Relaxed structures from a DFT study of interstitial O in amorphous In-Ga-Zn oxide (In:Ga:Zn = 1:2:1)

They can include metastable forms and reference structures, such as a clean host or a free molecule. Learned potentials proposed many of the starting structures, and made any amorphous part.

A periodic cell (Ga36In18O100Zn18), relaxed in r2SCAN:
172
Lattice="12.9681 0 0 0 12.9681 0 0 0 12.9681" pbc="T T T"
O 0.016 1.472 0.045
In 8.58 12.787 0.046
Ga 11.429 8.391 0.063
Ga 1.158 6.292 0.223
Ga 5.79 10.768 0.203
O 2.614 7.543 0.323
O 11.653 10.262 0.301
O 12.685 5.014 0.429
O 5.182 5.127 0.537
Zn 2.591 3.539 0.557
Ga 8.662 9.754 0.662
O 9.715 8.226 0.764
O 6.867 9.324 0.779
O 12.927 7.715 0.885
In 11.135 1.465 0.976
O 3.369 1.837 1.101
O 7.088 11.935 1.065
Ga 1.493 1.109 1.185
O 7.693 3.615 1.192
Ga 9.197 6.477 1.22
O 4.573 11.968 1.164
O 2.238 5.204 1.306
O 1.774 10.183 1.318
Zn 3.786 6.365 1.377
O 9.127 1.127 1.6
Ga 6.548 4.984 1.758
O 7.459 6.561 1.758
Ga 12.858 4.162 2.036
Ga 11.295 11.001 2.003
Ga 0.774 8.88 2.079
O 9.447 10.675 2.15
O 1.078 2.705 2.185
O 11.275 3.168 2.196
Zn 6.358 8.122 2.24
O 11.656 12.749 2.235
Ga 5.964 12.669 2.322
Ga 7.951 2.234 2.429
O 10.385 5.909 2.436
O 6.27 1.503 2.519
In 2.91 11.473 2.518
O 1.305 12.778 2.495
Zn 4.402 2.048 2.72
O 4.626 7.413 2.76
O 12.246 9.716 2.969
O 1.685 7.9 3.335
O 4.142 0.111 3.435
O 6.252 4.594 3.502
Ga 12.881 0.185 3.746
O 0.405 4.821 3.71
O 6.726 11.672 3.654
O 3.643 3.426 3.758
Ga 3.449 8.314 3.838
O 8.803 2.937 3.91
Ga 10.682 2.932 3.919
O 7.32 8.72 3.856
O 3.705 10.15 3.875
In 8.419 10.527 3.993
In 1.661 3.126 4.197
Ga 10.592 6.157 4.186
Zn 0.581 6.674 4.32
O 11.578 1.453 4.503
O 1.337 1.144 4.745
Ga 4.864 4.314 4.744
O 11.753 7.41 4.834
Ga 11.802 9.895 4.78
O 4.132 0.088 4.905
O 12.227 11.791 4.862
O 10.965 4.444 4.976
In 7.746 4.281 5.136
O 8.979 6.354 5.165
Ga 7.468 7.518 5.18
O 9.979 9.814 5.193
In 5.914 11.918 5.446
O 6.014 3.152 5.637
O 3.42 8.196 5.706
O 6.54 6.048 5.775
Zn 11.046 0.254 5.937
Zn 3.188 10.133 5.871
Ga 2.327 0.281 5.999
O 1.846 11.454 5.956
O 1.487 3.639 6.237
O 3.983 5.173 6.166
O 7.981 11.301 6.156
O 0.816 6.388 6.29
O 12.801 9.556 6.274
In 12.572 4.513 6.37
O 9.416 1.144 6.67
Zn 2.701 6.729 6.681
O 7.635 8.479 6.766
O 4.961 10.636 6.831
O 6.082 0.396 6.915
Ga 9.034 9.752 6.869
Ga 0.208 11.332 6.879
O 8.787 4.12 6.994
In 12.301 7.699 7.052
Ga 5.414 5.783 7.226
In 9.333 6.278 7.294
O 11.512 12.01 7.344
Ga 9.952 2.702 7.421
O 11.797 2.762 7.375
O 3.483 0.221 7.461
O 0.93 0.519 7.517
In 5.531 2.415 7.477
Zn 5.915 9.085 7.537
O 10.222 8.206 7.585
In 8.051 0.003 7.746
O 11.38 5.719 7.664
Ga 2.433 4.021 7.763
O 5.22 7.339 8.13
Ga 4.946 12.135 8.061
O 3.712 2.832 8.339
O 6.021 4.448 8.264
O 2.643 5.754 8.439
Ga 0.142 1.893 8.485
O 9.111 10.399 8.618
O 1.04 11.024 8.609
Ga 2.187 12.549 8.778
O 7.047 1.931 8.895
Zn 10.596 11.748 8.917
O 1.107 3.425 8.985
O 12.733 8.28 9.106
O 6.619 12.05 9.05
In 7.741 3.958 9.23
O 9.722 3.063 9.273
Zn 10.741 4.772 9.307
O 8.942 5.782 9.327
O 3.762 11.656 9.402
O 9.28 0.012 9.57
O 5.954 9.417 9.582
In 10.375 8.655 9.673
Ga 5.453 7.688 9.943
Ga 0.344 9.957 9.91
O 1.931 0.851 10.076
O 12.281 1.487 10.126
Ga 2.94 5.974 10.238
O 11.416 10.427 10.196
In 7.743 10.411 10.288
In 3.296 2.497 10.362
Zn 12.77 6.821 10.43
In 6.557 0.657 10.539
O 3.695 7.636 10.553
O 8.569 8.499 10.636
Zn 4.727 10.67 10.594
In 10.238 1.527 10.661
O 11.959 4.985 10.675
O 4.062 4.616 10.823
Zn 0.59 3.975 10.865
O 6.375 6.594 11.047
Zn 8.375 6.654 11.12
O 4.771 1.325 11.278
O 7.117 3.988 11.282
O 1.38 6.031 11.254
O 1.475 9.562 11.318
Ga 0.63 0.713 11.41
O 11.332 7.73 11.363
O 0.025 11.905 11.424
O 6.354 11.554 11.527
Ga 5.621 5.035 11.698
O 8.027 1.444 11.801
O 1.901 3.002 11.804
Ga 11.237 11.385 11.828
Ga 2.975 8.682 11.961
O 9.106 10.835 12.146
O 10.563 0.09 12.288
O 10.18 2.953 12.309
O 4.346 9.862 12.279
Zn 11.035 4.78 12.412
Ga 8.345 3.274 12.47
O 9.235 5.58 12.55
Zn 1.316 11.085 12.648
O 2.103 12.882 12.734
Zn 3.952 0.442 12.755

A periodic cell (Ga36In18O100Zn18), relaxed in HSE06:
172
Lattice="12.9681 0 0 0 12.9681 0 0 0 12.9681" pbc="T T T"
O 0.014 1.477 0.047
In 8.579 12.781 0.047
Ga 11.423 8.402 0.061
Ga 1.156 6.296 0.22
Ga 5.791 10.759 0.193
O 2.613 7.545 0.297
O 11.635 10.27 0.307
O 12.683 5.019 0.438
O 5.204 5.143 0.532
Zn 2.589 3.536 0.561
Ga 8.66 9.765 0.673
O 9.717 8.243 0.774
O 6.868 9.329 0.788
O 12.924 7.727 0.875
In 11.135 1.456 0.972
O 3.369 1.835 1.112
O 7.087 11.931 1.056
Ga 1.489 1.11 1.191
O 7.673 3.59 1.186
Ga 9.2 6.496 1.228
O 4.581 11.955 1.166
O 2.243 5.212 1.29
O 1.747 10.194 1.329
Zn 3.788 6.378 1.357
O 9.125 1.135 1.58
Ga 6.557 4.978 1.761
O 7.463 6.551 1.768
Ga 12.868 4.155 2.033
Ga 11.287 11.005 2.009
Ga 0.755 8.884 2.085
O 1.09 2.708 2.186
O 11.287 3.156 2.19
Zn 6.361 8.114 2.249
O 9.442 10.679 2.166
O 11.667 12.751 2.217
Ga 5.971 12.643 2.328
Ga 7.95 2.224 2.434
O 6.281 1.474 2.542
O 10.37 5.919 2.452
In 2.905 11.474 2.501
O 1.318 12.794 2.514
Zn 4.402 2.016 2.734
O 4.613 7.426 2.751
O 12.231 9.72 2.978
O 1.668 7.893 3.322
O 4.153 0.078 3.448
O 6.252 4.584 3.504
Ga 12.876 0.193 3.744
O 0.423 4.81 3.702
O 6.73 11.657 3.668
O 3.647 3.389 3.786
Ga 3.427 8.31 3.829
O 8.806 2.948 3.901
Ga 10.687 2.937 3.91
O 7.348 8.703 3.854
O 3.66 10.142 3.852
In 8.414 10.511 3.997
In 1.663 3.126 4.202
Ga 10.596 6.153 4.195
Zn 0.576 6.665 4.323
O 11.569 1.454 4.492
Ga 4.866 4.302 4.742
O 1.33 1.155 4.762
O 11.752 7.399 4.846
Ga 11.79 9.925 4.786
O 12.199 11.803 4.84
O 4.131 0.04 4.886
O 10.991 4.441 4.969
In 7.743 4.271 5.142
O 9.002 6.358 5.192
Ga 7.499 7.517 5.19
O 9.969 9.832 5.205
In 5.944 11.952 5.458
O 6.018 3.159 5.653
O 3.397 8.201 5.693
O 6.578 6.045 5.778
Zn 3.197 10.151 5.842
Zn 11.03 0.238 5.919
Ga 2.308 0.278 6.01
O 1.828 11.456 5.971
O 4.01 5.194 6.145
O 1.491 3.662 6.24
O 7.986 11.332 6.168
O 0.806 6.393 6.299
O 12.774 9.563 6.28
In 12.575 4.516 6.376
O 9.415 1.139 6.678
Zn 2.701 6.72 6.674
O 7.621 8.518 6.744
O 4.969 10.659 6.813
O 6.077 0.419 6.926
Ga 9.023 9.765 6.875
Ga 0.212 11.318 6.909
O 8.805 4.112 6.976
In 12.291 7.702 7.044
Ga 5.435 5.782 7.211
In 9.362 6.253 7.299
O 11.53 12.018 7.342
Ga 9.956 2.696 7.418
O 11.797 2.774 7.386
O 3.474 0.224 7.457
O 0.935 0.528 7.538
In 5.537 2.436 7.492
Zn 5.903 9.095 7.528
O 10.211 8.191 7.598
O 11.392 5.713 7.67
In 8.043 0.021 7.756
Ga 2.423 4.008 7.781
Ga 4.937 12.144 8.049
O 5.23 7.335 8.115
O 6.047 4.453 8.253
O 3.721 2.839 8.355
O 2.653 5.737 8.44
Ga 0.132 1.892 8.49
O 9.114 10.401 8.622
O 1.042 11.027 8.626
Ga 2.189 12.557 8.786
O 7.032 1.937 8.91
Zn 10.6 11.751 8.907
O 1.104 3.414 8.993
O 6.613 12.062 9.047
O 12.731 8.282 9.094
In 7.745 3.953 9.24
O 9.715 3.053 9.267
Zn 10.743 4.756 9.311
O 8.941 5.763 9.314
O 3.767 11.663 9.394
O 9.294 0.031 9.55
O 5.963 9.408 9.572
In 10.381 8.672 9.668
Ga 5.455 7.68 9.924
Ga 0.341 9.944 9.908
O 1.935 0.844 10.096
O 12.278 1.481 10.129
Ga 2.945 5.967 10.237
O 11.421 10.438 10.196
In 7.744 10.398 10.284
In 3.295 2.488 10.37
Zn 12.761 6.822 10.432
In 6.537 0.645 10.534
O 3.702 7.63 10.54
O 8.582 8.506 10.621
Zn 4.743 10.665 10.574
In 10.245 1.524 10.654
O 11.951 4.985 10.684
O 4.072 4.619 10.825
Zn 0.597 3.987 10.866
O 6.379 6.589 11.024
Zn 8.383 6.658 11.112
O 1.381 6.034 11.245
O 4.761 1.311 11.272
O 7.127 3.99 11.286
O 1.483 9.567 11.304
Ga 0.625 0.709 11.418
O 11.343 7.768 11.352
O 0.015 11.911 11.44
O 6.368 11.535 11.517
Ga 5.63 5.04 11.695
O 7.989 1.411 11.807
O 1.914 3.013 11.8
Ga 11.234 11.389 11.833
Ga 2.979 8.681 11.941
O 9.102 10.839 12.155
O 10.551 0.094 12.279
O 10.146 2.943 12.291
O 4.342 9.867 12.262
Zn 11.021 4.771 12.42
Ga 8.311 3.211 12.471
O 9.256 5.626 12.559
Zn 1.316 11.082 12.643
O 2.096 12.883 12.749
Zn 3.945 0.446 12.768

A periodic cell (Ga36In18O100Zn18, charge -1, net moment 1 μB), relaxed in r2SCAN:
172
Lattice="12.9681 0 0 0 12.9681 0 0 0 12.9681" pbc="T T T"
O 0.115 1.447 0.021
In 8.577 12.803 0.014
Ga 11.473 8.443 0.143
Ga 1.209 6.281 0.217
Ga 5.905 10.683 0.173
O 2.68 7.525 0.267
O 2.261 12.575 0.28
O 12.725 4.964 0.407
O 11.7 10.293 0.409
O 5.269 5.248 0.525
Zn 2.54 3.524 0.628
O 6.959 9.237 0.73
O 9.753 8.256 0.814
Ga 8.723 9.83 0.795
In 11.164 1.49 0.894
O 0.019 7.666 0.858
O 3.345 1.826 1.078
O 7.696 3.641 1.146
O 4.762 11.87 1.075
Ga 9.247 6.509 1.227
O 7.277 11.771 1.153
Ga 1.485 1.049 1.285
O 2.28 5.232 1.334
Zn 3.825 6.412 1.395
O 1.806 10.113 1.392
O 9.159 1.162 1.529
Ga 6.583 5.005 1.78
O 7.556 6.54 1.901
O 11.808 12.756 1.99
Ga 12.816 4.178 2.06
Ga 0.828 8.79 2.098
O 1.07 2.732 2.161
O 11.283 3.127 2.214
Zn 6.421 8.127 2.249
O 6.308 1.453 2.337
O 9.505 10.658 2.31
Ga 11.349 11.009 2.263
In 2.946 11.594 2.348
Ga 6.058 12.571 2.341
Ga 7.947 2.23 2.357
O 10.514 5.915 2.373
Zn 4.412 1.896 2.703
O 4.652 7.516 2.75
O 1.352 12.91 2.796
O 12.255 9.476 2.92
O 4.335 0.012 3.342
O 1.78 7.818 3.324
O 6.185 4.615 3.513
Ga 12.639 0.168 3.718
O 3.603 3.31 3.704
O 0.407 4.804 3.744
O 8.723 3.002 3.841
Ga 3.487 8.416 3.842
Ga 10.588 2.847 3.91
O 7.299 8.789 3.854
O 3.583 10.277 3.885
O 6.734 11.813 3.899
Ga 10.648 6.129 4.14
In 8.394 10.611 4.133
In 1.632 3.064 4.185
Zn 0.688 6.649 4.343
O 11.134 1.187 4.369
O 11.704 11.537 4.364
Ga 4.779 4.233 4.701
Ga 11.703 9.536 4.705
O 11.833 7.382 4.821
O 0.754 1.295 4.92
O 10.968 4.387 4.926
In 7.664 4.255 5.141
O 9.087 6.412 5.124
O 9.898 9.41 5.117
In 5.137 12.353 5.134
Ga 7.614 7.606 5.165
O 5.932 3.132 5.657
O 3.354 8.305 5.716
Zn 10.528 12.762 5.695
Zn 3.036 10.218 5.842
O 3.67 0.969 5.88
O 6.77 6.107 5.89
O 4.04 5.313 6.019
Ga 1.901 0.534 6.104
O 1.742 11.628 6.064
O 12.784 9.512 6.235
O 8.774 11.502 6.153
O 1.524 3.631 6.254
In 12.589 4.506 6.293
O 0.859 6.374 6.309
O 9.362 1.204 6.591
O 4.885 10.732 6.623
O 6.119 0.263 6.728
Zn 2.762 6.769 6.682
O 7.615 8.696 6.689
O 8.789 4.113 6.941
Ga 9.188 9.724 6.872
Ga 0.202 11.165 7.007
In 12.337 7.642 7.109
Ga 5.459 5.782 7.157
In 9.345 6.227 7.249
O 11.603 12.054 7.225
O 11.8 2.788 7.327
In 5.274 2.199 7.39
Ga 9.962 2.694 7.352
Zn 5.826 9.132 7.362
In 8.024 0.024 7.611
O 11.4 5.678 7.63
O 10.254 8.147 7.615
O 1.137 0.686 7.791
Ga 2.342 4.053 7.843
O 3.812 0.409 8.016
O 5.177 7.376 8.008
Ga 5.048 11.99 8.021
O 5.943 4.433 8.218
O 2.625 5.793 8.434
Ga 0.054 1.998 8.491
O 3.657 2.965 8.451
O 9.22 10.339 8.653
O 1.015 11.073 8.703
O 6.921 1.891 8.794
Zn 10.636 11.772 8.819
O 1.003 3.492 9.038
O 6.664 12.017 8.994
Ga 2.293 12.535 8.958
In 7.669 3.911 9.114
O 12.743 8.32 9.125
O 9.695 3.053 9.212
O 3.725 11.303 9.241
Zn 10.716 4.766 9.304
O 8.918 5.742 9.28
O 9.283 0.015 9.443
O 6 9.429 9.459
In 10.415 8.683 9.704
Ga 5.454 7.712 9.82
Ga 0.332 9.991 10.009
O 12.227 1.43 10.077
Ga 2.97 5.986 10.232
In 7.79 10.373 10.24
O 11.431 10.493 10.214
O 2.066 0.68 10.41
In 3.334 2.493 10.446
In 6.564 0.649 10.469
Zn 12.778 6.873 10.478
O 3.705 7.664 10.475
In 10.147 1.517 10.605
O 8.602 8.485 10.641
Zn 4.803 10.653 10.571
O 11.934 5.044 10.668
Zn 0.598 4.072 10.927
O 4.083 4.648 10.858
O 6.377 6.627 10.942
Zn 8.37 6.635 11.062
O 7.13 4.014 11.223
O 1.396 6.053 11.241
O 4.786 1.24 11.3
Ga 0.481 0.704 11.352
O 11.384 7.819 11.413
O 1.485 9.549 11.364
O 6.465 11.533 11.508
O 0.037 11.884 11.512
O 8.04 1.453 11.732
Ga 5.656 5.094 11.677
O 1.924 3.093 11.811
Ga 3.029 8.685 11.925
Ga 11.203 11.36 11.918
O 10.571 0.135 12.213
O 4.458 9.792 12.219
O 9.201 10.839 12.207
O 10.19 2.981 12.254
Ga 8.357 3.329 12.424
Zn 11.04 4.82 12.413
O 9.232 5.606 12.547
Zn 3.963 0.375 12.788
Zn 1.221 11.002 12.765

A periodic cell (Ga36In18O100Zn18, charge -1, net moment 1 μB), relaxed in HSE06:
172
Lattice="12.9681 0 0 0 12.9681 0 0 0 12.9681" pbc="T T T"
O 0.114 1.444 0.023
In 8.591 12.799 0.019
Ga 11.469 8.458 0.145
Ga 1.204 6.286 0.216
O 2.676 7.524 0.244
Ga 5.904 10.682 0.162
O 2.267 12.583 0.276
O 12.717 4.973 0.413
O 11.69 10.304 0.42
O 5.284 5.255 0.52
Zn 2.537 3.518 0.621
O 9.758 8.277 0.83
O 6.959 9.256 0.753
Ga 8.724 9.842 0.806
In 11.167 1.488 0.893
O 0.017 7.679 0.854
O 3.35 1.825 1.09
O 7.679 3.62 1.138
O 7.269 11.789 1.133
O 4.764 11.859 1.079
Ga 9.245 6.532 1.238
Ga 1.488 1.044 1.286
O 2.282 5.234 1.312
Zn 3.826 6.418 1.374
O 1.799 10.12 1.394
O 9.156 1.183 1.506
Ga 6.589 4.998 1.778
O 7.55 6.535 1.902
O 11.788 12.768 2.003
Ga 12.831 4.17 2.05
Ga 0.816 8.803 2.099
O 1.079 2.727 2.161
O 11.295 3.122 2.208
Zn 6.42 8.125 2.264
O 9.495 10.671 2.327
Ga 11.338 11.019 2.273
In 2.944 11.588 2.35
Ga 6.062 12.558 2.343
O 6.32 1.437 2.376
Ga 7.948 2.229 2.366
O 10.485 5.929 2.402
Zn 4.41 1.875 2.721
O 4.639 7.518 2.745
O 1.344 12.894 2.78
O 12.252 9.495 2.93
O 1.761 7.819 3.318
O 4.346 12.953 3.352
O 6.187 4.581 3.505
Ga 12.641 0.175 3.716
O 3.599 3.286 3.734
O 0.425 4.8 3.724
O 8.733 3.01 3.84
Ga 3.467 8.405 3.834
Ga 10.601 2.863 3.905
O 7.319 8.775 3.864
O 3.557 10.26 3.869
O 6.742 11.796 3.896
In 8.394 10.596 4.147
In 1.627 3.075 4.187
Ga 10.647 6.138 4.16
Zn 0.674 6.644 4.343
O 11.156 1.212 4.382
O 11.703 11.551 4.364
Ga 4.782 4.228 4.697
Ga 11.702 9.549 4.711
O 11.832 7.392 4.828
O 0.787 1.292 4.9
O 10.999 4.395 4.924
O 9.904 9.426 5.133
In 5.176 12.368 5.137
In 7.652 4.227 5.153
O 9.11 6.433 5.169
Ga 7.627 7.597 5.176
O 5.923 3.129 5.667
O 3.339 8.298 5.705
Zn 10.54 12.775 5.701
Zn 3.046 10.221 5.823
O 3.669 0.938 5.881
O 6.767 6.09 5.851
O 4.051 5.315 6.008
Ga 1.896 0.518 6.104
O 1.733 11.62 6.071
O 12.768 9.516 6.245
O 8.758 11.493 6.162
O 1.514 3.646 6.258
In 12.586 4.509 6.319
O 0.84 6.378 6.316
O 9.354 1.199 6.6
O 4.891 10.754 6.612
O 6.128 0.287 6.73
Zn 2.754 6.755 6.674
O 7.613 8.697 6.687
O 8.802 4.111 6.926
Ga 9.182 9.721 6.881
Ga 0.201 11.163 7.016
Ga 5.473 5.779 7.135
In 12.329 7.65 7.108
O 11.606 12.052 7.228
O 11.79 2.794 7.345
In 9.367 6.215 7.263
In 5.289 2.216 7.411
Ga 9.954 2.687 7.356
Zn 5.825 9.139 7.357
In 8.024 0.013 7.608
O 11.406 5.681 7.643
O 10.253 8.145 7.638
O 1.127 0.686 7.783
Ga 2.34 4.04 7.851
O 3.799 0.425 7.969
O 5.195 7.366 7.994
Ga 5.033 12.01 8.013
O 5.973 4.433 8.192
O 2.63 5.776 8.435
Ga 0.05 1.991 8.494
O 3.667 2.968 8.465
O 9.213 10.343 8.66
O 1.014 11.078 8.707
O 6.906 1.899 8.817
Zn 10.635 11.774 8.822
Ga 2.295 12.541 8.949
O 0.998 3.484 9.034
O 6.652 12.025 8.985
In 7.667 3.909 9.129
O 12.747 8.321 9.119
O 9.681 3.045 9.211
O 3.731 11.327 9.235
Zn 10.71 4.753 9.312
O 8.912 5.728 9.272
O 9.288 0.034 9.426
O 6.001 9.414 9.448
In 10.42 8.704 9.709
Ga 5.455 7.697 9.802
Ga 0.334 9.982 10
O 12.224 1.43 10.08
Ga 2.972 5.979 10.231
In 7.777 10.356 10.229
O 11.439 10.503 10.216
O 2.053 0.69 10.393
In 3.336 2.484 10.449
In 6.55 0.633 10.462
Zn 12.767 6.873 10.481
O 3.713 7.654 10.465
Zn 4.804 10.637 10.549
In 10.151 1.513 10.598
O 8.612 8.495 10.635
O 11.925 5.045 10.676
Zn 0.603 4.082 10.918
O 4.091 4.65 10.858
O 6.38 6.618 10.924
Zn 8.375 6.642 11.064
O 7.135 4.009 11.23
O 1.395 6.053 11.235
O 4.78 1.226 11.289
O 1.502 9.56 11.346
Ga 0.48 0.702 11.352
O 11.398 7.86 11.408
O 6.473 11.509 11.489
O 0.033 11.89 11.523
O 8.014 1.418 11.734
Ga 5.661 5.095 11.676
O 1.933 3.095 11.798
Ga 3.034 8.682 11.909
Ga 11.208 11.365 11.926
O 10.569 0.142 12.208
O 10.156 2.974 12.237
O 4.457 9.792 12.205
O 9.209 10.849 12.225
Ga 8.319 3.251 12.423
Zn 11.02 4.813 12.418
O 9.254 5.662 12.558
Zn 3.974 0.382 12.808
Zn 1.241 11.006 12.753

A periodic cell (Ga36In18O100Zn18, charge -1, net moment 1 μB), relaxed in HSE06:
172
Lattice="12.9681 0 0 0 12.9681 0 0 0 12.9681" pbc="T T T"
O 0.089 1.487 0.067
Ga 11.421 8.459 0.136
Ga 5.829 10.694 0.068
Ga 1.192 6.282 0.215
O 2.667 7.539 0.219
O 2.248 12.598 0.31
O 12.715 4.964 0.439
O 11.655 10.303 0.407
O 5.252 5.248 0.487
Zn 2.576 3.521 0.561
O 6.876 9.264 0.692
O 12.958 7.685 0.826
O 9.699 8.314 0.803
Ga 8.64 9.886 0.778
In 11.126 1.468 0.906
O 7.661 3.624 1.127
O 4.738 11.828 1.09
O 7.248 11.767 1.077
O 3.299 1.844 1.164
Ga 9.21 6.564 1.217
Ga 1.465 1.051 1.325
O 2.287 5.219 1.289
Zn 3.814 6.429 1.35
O 1.773 10.125 1.382
O 9.108 1.176 1.473
Ga 6.564 5.007 1.741
O 7.508 6.555 1.857
O 11.754 12.758 2.029
Ga 12.825 4.142 2.07
Ga 0.788 8.806 2.078
O 1.034 2.692 2.236
O 11.258 3.128 2.192
Zn 6.382 8.147 2.238
Ga 11.3 11.008 2.24
O 6.302 1.421 2.346
O 9.46 10.669 2.307
Ga 6.054 12.538 2.308
Ga 7.921 2.229 2.354
O 10.447 5.95 2.374
In 2.927 11.577 2.367
Zn 4.416 1.875 2.748
O 4.61 7.521 2.73
O 1.312 12.864 2.791
O 12.218 9.493 2.914
O 1.732 7.817 3.296
O 4.337 12.956 3.362
O 6.174 4.6 3.472
Ga 12.65 0.13 3.747
O 8.726 2.99 3.829
O 0.411 4.769 3.759
Ga 3.438 8.406 3.828
O 7.296 8.784 3.839
Ga 10.593 2.844 3.891
O 3.617 3.216 3.852
O 3.557 10.252 3.866
O 6.77 11.81 3.857
Ga 10.619 6.127 4.13
In 8.393 10.593 4.135
In 1.627 3.01 4.221
Zn 0.661 6.634 4.324
O 11.235 1.238 4.414
O 11.674 11.533 4.4
Ga 4.805 4.257 4.704
Ga 11.654 9.509 4.687
O 11.807 7.362 4.804
O 10.959 4.387 4.903
O 0.9 1.187 4.973
In 7.706 4.299 5.106
O 9.066 6.4 5.136
O 9.861 9.384 5.116
In 5.236 12.366 5.115
Ga 7.598 7.617 5.163
O 5.997 3.193 5.645
O 3.333 8.286 5.695
Zn 10.548 12.774 5.712
O 6.729 6.113 5.816
Zn 3.133 10.235 5.855
O 4.057 5.299 6.044
O 1.627 11.452 6.039
Ga 1.953 0.312 6.139
O 1.503 3.632 6.247
In 12.582 4.493 6.25
O 8.76 11.489 6.154
O 0.839 6.362 6.294
O 12.653 9.45 6.255
O 3.734 0.274 6.388
O 9.39 1.192 6.608
O 4.952 10.801 6.619
O 6.192 0.433 6.686
Zn 2.749 6.749 6.661
O 7.603 8.691 6.685
O 8.824 4.124 6.923
Ga 9.162 9.717 6.87
Ga 0.123 11.068 6.999
Ga 5.482 5.822 7.144
In 12.313 7.595 7.11
In 9.372 6.215 7.243
O 11.836 2.768 7.314
O 11.62 12.08 7.255
Ga 9.984 2.689 7.352
Zn 5.837 9.229 7.382
In 5.574 2.416 7.485
In 8.038 0.018 7.631
O 11.411 5.654 7.604
O 10.233 8.132 7.639
Ga 2.351 4.023 7.813
Ga 4.886 12.366 7.827
O 1.245 0.636 7.859
O 5.208 7.404 7.995
O 6.056 4.489 8.211
O 3.725 2.947 8.358
O 2.635 5.747 8.421
Ga 0.078 1.961 8.477
O 9.188 10.338 8.648
O 0.884 10.967 8.733
O 7.17 1.989 8.82
Zn 10.644 11.742 8.831
O 6.561 12.102 8.937
O 4.55 0.977 8.974
O 1.075 3.414 9.036
O 3.638 11.531 9.001
O 12.732 8.221 9.12
Ga 2.031 12.405 9.106
O 9.781 3.08 9.202
In 7.781 3.993 9.172
Zn 10.778 4.777 9.298
O 8.98 5.788 9.287
O 9.316 0 9.435
O 5.948 9.465 9.443
In 10.329 8.675 9.714
Ga 5.437 7.737 9.805
Ga 0.244 9.836 10.016
O 12.239 1.435 10.073
Ga 2.969 5.96 10.22
In 7.729 10.432 10.199
O 11.402 10.45 10.236
Zn 4.747 10.786 10.348
In 6.429 0.74 10.393
In 3.392 2.382 10.41
O 3.685 7.649 10.446
O 2.038 0.611 10.492
Zn 12.738 6.822 10.515
In 10.143 1.518 10.579
O 8.52 8.534 10.631
O 11.954 4.996 10.704
O 4.096 4.622 10.799
Zn 0.641 4.041 10.907
O 6.353 6.633 10.912
Zn 8.344 6.679 11.098
O 7.157 4.056 11.23
O 1.399 6.025 11.238
O 1.461 9.568 11.339
Ga 0.442 0.737 11.409
O 11.366 7.856 11.394
O 6.408 11.571 11.439
O 4.864 1.405 11.56
Ga 5.644 5.091 11.645
O 12.949 11.925 11.552
O 7.986 1.437 11.669
O 1.975 3.036 11.76
Ga 3.012 8.701 11.875
Ga 11.165 11.372 11.921
O 4.364 9.921 12.03
O 10.539 0.154 12.205
O 10.133 2.972 12.235
O 9.167 10.869 12.191
Ga 8.292 3.216 12.417
Zn 11.011 4.79 12.442
O 9.269 5.701 12.543
Zn 1.215 11.032 12.749
Zn 3.963 0.411 12.89
In 8.524 12.823 12.916
